Relaxed structures: P-3m1 La2O2S(0001) on Fd-3m C(110)

5 cells of La2O2S(0001) on 8 of C(110), with [1-100] along [001]; the film is strained by +1.7% and −0.4% in the plane and −0.5% along its normal. The learned potential PET-MAD placed the film on the substrate, for up to three pairs of terminations. DFT then relaxed up to 6 Å on each side of the interface, with the rest of the substrate held and the rest of the film rigid, and the same atoms of each slab alone.

The strained slab of P-3m1 La2O2S(0001) alone (30 La, 30 O and 15 S atoms), relaxed in r2SCAN+rVV10:
75
Lattice="0 7.1176 0 -10.0658 -3.5588 0 0 0 32" pbc="T T F"
O -9.309 -0.307 6.597
O -5.285 -0.306 6.597
O -1.258 -0.308 6.597
O -7.297 3.254 6.597
O -3.271 3.252 6.597
La -9.31 -2.682 7.157
La -7.297 0.875 7.157
La -3.271 0.877 7.157
La -5.285 4.435 7.158
La -1.258 4.436 7.157
S -7.298 -1.495 9.095
S -9.311 2.064 9.095
S -5.284 2.064 9.095
S -1.258 2.064 9.095
S -3.271 5.622 9.095
La -9.311 -0.308 11.03
La -5.285 -0.308 11.03
La -1.258 -0.308 11.03
La -7.298 3.251 11.03
La -3.272 3.251 11.03
O -9.311 -2.668 11.663
O -7.298 0.891 11.663
O -3.271 0.891 11.663
O -5.284 4.45 11.663
O -1.258 4.45 11.663
O -9.311 -0.315 13.437
O -5.284 -0.315 13.437
O -1.258 -0.315 13.437
O -7.298 3.244 13.437
O -3.271 3.244 13.437
La -9.311 -2.68 14.066
La -7.298 0.879 14.066
La -3.271 0.879 14.066
La -5.284 4.438 14.066
La -1.258 4.438 14.066
S -7.298 -1.492 16
S -9.311 2.067 16
S -5.285 2.067 16
S -1.258 2.067 16
S -3.271 5.626 16
La -9.311 -0.303 17.933
La -5.284 -0.303 17.933
La -1.258 -0.303 17.933
La -7.298 3.256 17.933
La -3.271 3.256 17.933
O -9.311 -2.668 18.563
O -7.298 0.891 18.563
O -3.271 0.891 18.563
O -5.284 4.45 18.563
O -1.258 4.45 18.563
O -9.311 -0.315 20.336
O -5.284 -0.315 20.336
O -1.258 -0.315 20.336
O -7.298 3.244 20.336
O -3.271 3.244 20.336
La -9.315 -2.677 20.962
La -7.302 0.882 20.962
La -3.275 0.882 20.962
La -5.288 4.441 20.962
La -1.262 4.441 20.962
S -7.304 -1.488 22.913
S -9.317 2.07 22.913
S -5.291 2.07 22.913
S -1.264 2.07 22.913
S -3.277 5.629 22.913
La -9.317 -0.304 24.872
La -5.291 -0.304 24.872
La -1.264 -0.303 24.872
La -7.304 3.255 24.872
La -3.278 3.255 24.872
O -9.317 -2.683 25.431
O -7.304 0.876 25.431
O -3.277 0.876 25.431
O -5.29 4.435 25.431
O -1.264 4.435 25.431
